Relaxed structures: R3m InSe(0001) on F-43m BeTe(111)A

4 cells of InSe(0001) on 4 of BeTe(111)A, with [11-20] along [10-1]; the film is strained by −0.8% and −0.8% in the plane and +0.7% along its normal. The learned potential PET-MAD placed the film on the substrate, for up to three pairs of terminations. DFT then relaxed up to 6 Å on each side of the interface, with the rest of the substrate held and the rest of the film rigid, and the same atoms of each slab alone.

The interface (28 Be, 24 In, 24 Se and 28 Te atoms), relaxed in r2SCAN+rVV10:
104
Lattice="7.983 0 0 3.9915 6.9135 0 0 0 60.48" pbc="T T F"
Te 4.028 2.328 7.741
Te 6.005 5.742 7.731
Te 9.976 5.752 7.729
Te 7.972 2.318 7.759
Be 2.006 1.159 8.103
Be 9.992 3.569 8.728
Be 11.862 6.846 8.728
Be 8.095 6.87 8.723
Be 5.966 3.492 8.885
Te 3.991 0 11.182
Te 1.998 3.458 11.185
Te 5.99 3.457 11.242
Te 3.993 6.896 11.189
Be 1.996 1.152 11.997
Be 5.987 1.152 11.997
Be 3.991 4.609 11.997
Be 7.983 4.609 11.997
Te 1.996 1.152 14.442
Te 5.987 1.152 14.442
Te 3.991 4.609 14.442
Te 7.983 4.609 14.442
Be 3.991 2.304 15.256
Be 7.983 2.304 15.256
Be 5.987 5.761 15.256
Be 9.979 5.761 15.256
Te 3.991 2.304 17.701
Te 7.983 2.304 17.701
Te 5.987 5.761 17.701
Te 9.979 5.761 17.701
Be 0 0 18.515
Be 3.991 0 18.515
Be 1.996 3.457 18.515
Be 5.987 3.457 18.515
Te 0 0 20.96
Te 3.991 0 20.96
Te 1.996 3.457 20.96
Te 5.987 3.457 20.96
Be 1.996 1.152 21.774
Be 5.987 1.152 21.774
Be 3.991 4.609 21.774
Be 7.983 4.609 21.774
Te 1.988 1.147 24.214
Te 5.993 1.147 24.214
Te 3.991 4.615 24.214
Te 7.983 4.608 24.217
Be 3.993 2.304 24.967
Be 7.985 2.313 25.045
Be 5.996 5.757 25.045
Be 9.974 5.757 25.048
Te 3.995 2.305 27.444
Te 7.987 2.199 27.491
Te 5.899 5.815 27.492
Te 10.08 5.818 27.496
Be 6.084 3.511 27.939
Be 9.898 3.51 27.948
Be 7.99 6.815 27.948
Se 0.003 0.001 30.347
Se 3.998 0.011 30.467
Se 2.008 3.456 30.467
Se 5.987 3.456 30.469
In 1.938 1.118 31.719
In 6.053 1.12 31.721
In 7.989 4.612 31.727
In 3.997 4.681 31.721
In 2.002 1.157 34.508
In 5.992 1.156 34.509
In 3.996 4.612 34.509
In 7.988 4.613 34.519
Se 0.007 0.004 35.793
Se 3.998 0.004 35.793
Se 2.002 3.461 35.793
Se 5.994 3.461 35.793
Se 3.998 2.309 38.92
Se 7.99 2.309 38.92
Se 5.994 5.765 38.92
Se 9.986 5.765 38.92
In 0.007 0.004 40.207
In 3.998 0.004 40.207
In 2.003 3.461 40.207
In 5.994 3.461 40.207
In 0.007 0.004 42.995
In 3.998 0.004 42.995
In 2.002 3.461 42.995
In 5.994 3.461 42.995
Se 3.998 2.309 44.282
Se 7.99 2.309 44.282
Se 5.994 5.766 44.282
Se 9.986 5.766 44.282
Se 2.003 1.156 47.409
Se 5.994 1.156 47.409
Se 3.998 4.613 47.409
Se 7.99 4.613 47.409
In 3.998 2.309 48.696
In 7.99 2.309 48.696
In 5.994 5.765 48.696
In 9.986 5.765 48.696
In 4.002 2.303 51.485
In 7.994 2.303 51.485
In 5.998 5.76 51.485
In 9.989 5.76 51.485
Se 2.007 1.15 52.776
Se 5.998 1.15 52.776
Se 4.003 4.607 52.776
Se 7.994 4.607 52.776

The strained slab of R3m InSe(0001) alone (24 In and 24 Se atoms), relaxed in r2SCAN+rVV10:
48
Lattice="7.983 0 0 3.9915 6.9135 0 0 0 35.84" pbc="T T F"
Se 3.994 0.006 6.747
Se 7.983 0.005 6.748
Se 5.988 3.462 6.747
Se 9.98 3.461 6.747
In 1.997 1.157 8.036
In 5.988 1.157 8.037
In 3.993 4.614 8.036
In 7.985 4.614 8.036
In 1.988 1.163 10.826
In 5.979 1.163 10.826
In 3.983 4.621 10.826
In 7.975 4.62 10.826
Se 3.983 0.011 12.111
Se 7.975 0.011 12.111
Se 5.979 3.468 12.111
Se 9.971 3.468 12.111
Se 3.984 2.315 15.237
Se 7.975 2.315 15.237
Se 5.979 5.772 15.237
Se 9.971 5.772 15.237
In 3.984 0.011 16.525
In 7.975 0.011 16.525
In 5.979 3.467 16.525
In 9.971 3.467 16.525
In 3.983 0.011 19.313
In 7.975 0.011 19.313
In 5.979 3.468 19.313
In 9.97 3.468 19.313
Se 3.983 2.316 20.6
Se 7.975 2.316 20.6
Se 5.979 5.772 20.6
Se 9.971 5.772 20.6
Se 1.988 1.163 23.726
Se 5.979 1.163 23.726
Se 3.984 4.62 23.726
Se 7.975 4.62 23.726
In 3.984 2.315 25.014
In 7.975 2.315 25.014
In 5.979 5.772 25.014
In 9.971 5.772 25.014
In 3.987 2.31 27.803
In 7.979 2.31 27.803
In 5.983 5.766 27.803
In 9.975 5.766 27.803
Se 1.992 1.157 29.093
Se 5.983 1.157 29.093
Se 3.988 4.613 29.093
Se 7.979 4.613 29.093

The interface (28 Be, 24 In, 24 Se and 28 Te atoms), relaxed in r2SCAN+rVV10:
104
Lattice="7.983 0 0 3.9915 6.9135 0 0 0 61.44" pbc="T T F"
Te 4.024 2.319 6.789
Te 7.959 2.319 6.782
Te 5.99 5.726 6.78
Be 0.465 0.265 7.841
Be 3.533 0.262 7.84
Be 1.997 2.925 7.841
Be 5.993 3.457 7.788
Te 5.988 3.458 10.215
Te 9.98 3.473 10.19
Te 7.998 6.908 10.191
Te 11.963 6.907 10.188
Be 1.995 1.154 11.015
Be 5.987 1.173 11.001
Be 4.008 4.602 11.001
Be 7.966 4.602 11.001
Te 1.996 1.152 13.446
Te 5.987 1.152 13.446
Te 3.991 4.609 13.446
Te 7.983 4.609 13.446
Be 3.991 2.304 14.261
Be 7.983 2.304 14.261
Be 5.987 5.761 14.261
Be 9.979 5.761 14.261
Te 3.991 2.304 16.705
Te 7.983 2.304 16.705
Te 5.987 5.761 16.705
Te 9.979 5.761 16.705
Be 0 0 17.52
Be 3.991 0 17.52
Be 1.996 3.457 17.52
Be 5.987 3.457 17.52
Te 0 0 19.964
Te 3.991 0 19.964
Te 1.996 3.457 19.964
Te 5.987 3.457 19.964
Be 1.996 1.152 20.779
Be 5.987 1.152 20.779
Be 3.991 4.609 20.779
Be 7.983 4.609 20.779
Te 1.996 1.152 23.223
Te 5.987 1.152 23.223
Te 3.991 4.609 23.223
Te 7.983 4.609 23.223
Be 9.967 5.771 23.867
Be 3.989 2.301 24.041
Be 5.992 5.769 24.035
Be 8.015 2.289 24.201
Te 9.912 5.805 26.21
Te 3.987 2.369 26.535
Te 5.93 5.736 26.52
Be 3.96 0.021 26.714
Te 8.14 2.223 26.838
Be 6.117 3.388 26.887
Be 10.184 3.837 27.574
Be 11.754 6.562 27.568
Te 3.206 5.077 29.353
Se 3.502 0.337 32.293
Se 7.498 0.364 32.34
Se 5.509 3.784 32.322
Se 9.459 3.767 32.348
In 3.505 2.637 33.599
In 5.505 6.097 33.597
In 9.49 6.096 33.588
In 7.477 2.643 33.655
In 3.505 2.637 36.389
In 7.493 2.638 36.414
In 5.501 6.095 36.388
In 9.489 6.096 36.384
Se 3.501 0.333 37.676
Se 7.493 0.333 37.676
Se 5.497 3.789 37.676
Se 9.489 3.789 37.676
Se 1.506 1.485 40.803
Se 5.497 1.485 40.803
Se 3.502 4.942 40.803
Se 7.493 4.942 40.803
In 3.502 0.333 42.09
In 7.493 0.333 42.09
In 5.497 3.79 42.09
In 9.489 3.79 42.09
In 3.501 0.333 44.878
In 7.493 0.333 44.878
In 5.497 3.789 44.878
In 9.489 3.789 44.878
Se 1.506 1.485 46.166
Se 5.497 1.485 46.166
Se 3.501 4.942 46.166
Se 7.493 4.942 46.166
Se 3.502 2.638 49.292
Se 7.493 2.638 49.292
Se 5.497 6.094 49.292
Se 9.489 6.094 49.292
In 1.506 1.485 50.58
In 5.497 1.485 50.58
In 3.502 4.942 50.58
In 7.493 4.942 50.58
In 1.51 1.491 53.369
In 5.501 1.491 53.369
In 3.506 4.948 53.369
In 7.497 4.948 53.369
Se 3.506 2.644 54.659
Se 7.497 2.644 54.659
Se 5.502 6.1 54.659
Se 9.493 6.1 54.659
